Relaxed surfaces of Hf2P2O9 (C2/m)

Miller indices refer to the conventional cell with roughly a = 13.6 Å, b = 6.6 Å, c = 10.0 Å, beta = 131.7°. A slab's termination, or an adsorbate's site, needn't be the most stable one. Unless it was free, the lattice is the bulk crystal's, which may come from another functional.

A (10-1) slab (12 Hf, 54 O and 12 P atoms), relaxed in r2SCAN+rVV10:
78
Lattice="6.5939 0 0 0 10.2229 0 0 0 29.0842" pbc="T T F"
O 2.022 6.569 7.522
O 4.572 6.569 7.522
O 0 8.576 7.639
Hf 0 6.607 7.945
O 0 4.521 8.209
P 3.297 6.298 8.334
O 0 1.995 8.576
O 2.054 0.001 8.799
O 4.54 0.001 8.799
O 3.297 4.832 8.772
Hf 0 10.141 8.753
P 0 3.388 9.257
P 3.297 0.182 9.632
O 3.297 7.212 9.587
O 0 6.774 9.883
O 1.266 3.504 10.132
O 5.328 3.504 10.132
O 3.297 1.559 10.347
Hf 3.297 3.697 10.445
O 0 9.206 10.508
O 3.297 9.514 10.909
P 0 7.772 11.072
O 3.297 5.379 11.598
Hf 3.297 7.438 11.621
O 1.259 7.531 11.881
O 5.335 7.531 11.881
O 3.297 2.957 12.439
O 1.254 0.921 12.461
Hf 3.297 0.89 12.543
O 5.34 0.921 12.461
P 0 0.7 13.306
O 3.297 9.022 13.273
Hf 3.297 4.603 13.565
O 1.247 4.732 13.717
O 5.347 4.732 13.717
O 3.297 6.73 13.801
O 0 9.472 13.815
O 0 1.653 14.513
P 3.297 8.113 14.533
O 3.297 1.13 14.572
P 0 4.893 14.551
O 3.297 3.533 15.269
O 0 6.275 15.283
O 2.05 8.273 15.367
O 4.544 8.273 15.367
Hf 0 8.403 15.519
P 3.297 2.083 15.778
O 0 3.984 15.811
Hf 0 1.893 16.541
O 2.043 1.862 16.623
O 4.551 1.862 16.623
O 0 10.048 16.645
O 2.038 5.475 17.203
O 4.556 5.475 17.203
Hf 0 5.568 17.463
O 0 7.627 17.487
P 3.297 5.233 18.012
O 0 3.492 18.175
O 3.297 3.799 18.576
Hf 0 9.309 18.639
O 0 1.223 18.737
O 2.031 9.501 18.953
O 4.563 9.501 18.953
O 3.297 6.232 19.201
P 0 2.601 19.452
O 0 5.793 19.498
P 3.297 9.618 19.827
O 1.243 2.781 20.285
O 5.351 2.781 20.285
Hf 3.297 2.864 20.331
O 0 8.173 20.312
O 3.297 0.787 20.508
P 0 6.708 20.75
O 3.297 8.484 20.875
Hf 3.297 6.399 21.139
O 3.297 4.429 21.445
O 1.275 6.436 21.562
O 5.319 6.436 21.562

A (001) slab (8 Hf, 36 O and 8 P atoms), relaxed in r2SCAN+rVV10:
52
Lattice="6.5939 0 0 -3.2969 6.7827 0 0 0 28.5299" pbc="T T F"
O -2.01 5.033 7.42
O 2.01 5.033 7.42
O 0 0.417 7.552
Hf 0 4.713 7.831
P 3.297 5.726 7.928
O 0 2.919 8.12
O 2.048 1.312 9.45
O 4.546 1.312 9.45
Hf 0 1.378 9.461
O 3.297 5.811 9.491
O 0 5.254 9.663
P 3.297 1.756 10.208
O 3.297 3.293 10.347
O 0 3.01 10.818
P 0 4.514 11.051
O 0 0.421 11.501
Hf 3.297 4.946 11.537
O 3.297 1.105 11.595
O -1.256 4.986 11.766
O 1.256 4.986 11.766
P 0 0.756 13.026
O 3.297 3.578 13.09
O 1.246 1.479 13.469
O 5.348 1.479 13.469
Hf 3.297 1.633 13.542
O 3.297 6.075 13.565
O 3.297 0.05 14.965
Hf 3.297 4.492 14.988
O -1.246 4.646 15.061
O 1.246 4.646 15.061
O 3.297 2.547 15.44
P 0 5.369 15.504
O 1.256 1.138 16.764
O 5.338 1.138 16.764
O 3.297 5.019 16.935
Hf 3.297 1.178 16.993
O 0 5.704 17.029
P 0 1.611 17.479
O 0 3.114 17.712
O 3.297 2.832 18.183
P 3.297 4.368 18.322
O 0 0.87 18.867
O 3.297 0.313 19.039
Hf 0 4.746 19.069
O -2.048 4.812 19.08
O 2.048 4.812 19.08
O 0 3.206 20.41
P 3.297 0.399 20.602
Hf 0 1.412 20.699
O 0 5.708 20.977
O 2.01 1.091 21.11
O 4.584 1.091 21.11

A (10-1) slab (20 Hf, 90 O and 20 P atoms), relaxed in r2SCAN+rVV10 with the first 50 atoms held:
130
Lattice="6.5939 0 0 0 10.2229 0 0 0 38.9679" pbc="T T F"
O 3.297 1.138 14.582
O 3.297 3.542 15.313
O 0 6.262 15.284
O 2.05 8.297 15.347
O 4.544 8.297 15.347
Hf 0 8.387 15.472
P 3.297 2.084 15.799
O 0 3.979 15.837
Hf 0 1.88 16.534
O 2.044 1.848 16.642
O 4.55 1.848 16.642
O 0 10.04 16.59
O 2.044 5.58 17.384
O 4.55 5.58 17.384
O 0 7.611 17.436
Hf 0 5.548 17.492
O 0 3.449 18.189
P 3.297 5.345 18.227
Hf 0 9.264 18.554
O 0 1.166 18.742
O 3.297 3.887 18.713
O 2.05 9.354 18.679
O 4.544 9.354 18.679
O 3.297 6.29 19.444
P 0 2.55 19.461
O 0 5.784 19.524
P 3.297 9.524 19.507
O 3.297 0.685 20.226
O 1.247 2.72 20.289
O 5.347 2.72 20.289
O 0 8.187 20.255
Hf 3.297 2.81 20.414
P 0 6.729 20.741
O 3.297 8.625 20.779
O 3.297 4.463 21.532
Hf 3.297 6.526 21.476
O 1.253 6.494 21.584
O 5.341 6.494 21.584
O 1.253 0.003 22.326
O 5.341 0.003 22.326
O 3.297 2.034 22.378
Hf 3.297 10.194 22.434
O 3.297 8.095 23.131
P 0 9.99 23.169
Hf 3.297 3.687 23.496
O 1.247 3.777 23.621
O 5.347 3.777 23.621
O 3.297 5.812 23.684
O 0 8.532 23.655
O 0 0.713 24.386
O 2.022 6.565 7.526
O 4.572 6.565 7.526
O 0 8.578 7.65
Hf 0 6.608 7.951
O 0 4.524 8.221
P 3.297 6.293 8.337
O 0 1.999 8.595
O 2.054 0.009 8.802
O 4.54 0.009 8.802
O 3.297 4.829 8.779
Hf 0 10.144 8.764
P 0 3.393 9.272
P 3.297 0.189 9.636
O 3.297 7.209 9.59
O 0 6.774 9.889
O 1.265 3.512 10.147
O 5.329 3.512 10.147
O 3.297 1.565 10.355
Hf 3.297 3.701 10.459
O 0 9.205 10.517
O 3.297 9.516 10.908
P 0 7.77 11.079
O 3.297 5.378 11.614
Hf 3.297 7.436 11.622
O 1.259 7.527 11.888
O 5.335 7.527 11.888
O 1.255 0.941 12.452
O 5.339 0.941 12.452
O 3.297 2.961 12.455
Hf 3.297 0.893 12.55
P 0 0.714 13.293
O 3.297 9.025 13.259
Hf 3.297 4.596 13.589
O 1.247 4.707 13.734
O 5.347 4.707 13.734
O 3.297 6.731 13.804
O 0 9.482 13.786
O 0 1.664 14.504
P 3.297 8.121 14.522
P 0 4.877 14.566
P 0 3.953 24.446
P 3.297 7.197 24.402
O 3.297 0.188 24.464
O 3.297 2.592 25.182
O 0 5.343 25.164
O 2.05 7.367 25.234
O 4.544 7.367 25.234
Hf 0 7.478 25.379
P 3.297 1.137 25.675
O 0 3.049 25.709
Hf 0 0.958 26.418
O 2.042 0.911 26.516
O 4.552 0.911 26.516
O 0 9.113 26.513
O 2.038 4.547 27.08
O 4.556 4.547 27.08
Hf 0 4.638 27.346
O 0 6.696 27.354
P 3.297 4.304 27.889
O 0 2.558 28.059
O 3.297 2.869 28.451
Hf 0 8.373 28.509
O 0 0.286 28.613
O 2.032 8.562 28.821
O 4.562 8.562 28.821
O 3.297 5.3 29.079
P 0 1.662 29.332
O 0 4.865 29.378
P 3.297 8.681 29.695
O 1.243 1.842 30.166
O 5.351 1.842 30.166
Hf 3.297 1.93 30.204
O 0 7.245 30.188
O 3.297 10.075 30.373
P 0 5.781 30.631
O 3.297 7.55 30.746
Hf 3.297 5.466 31.017
O 3.297 3.496 31.318
O 1.275 5.509 31.442
O 5.319 5.509 31.442
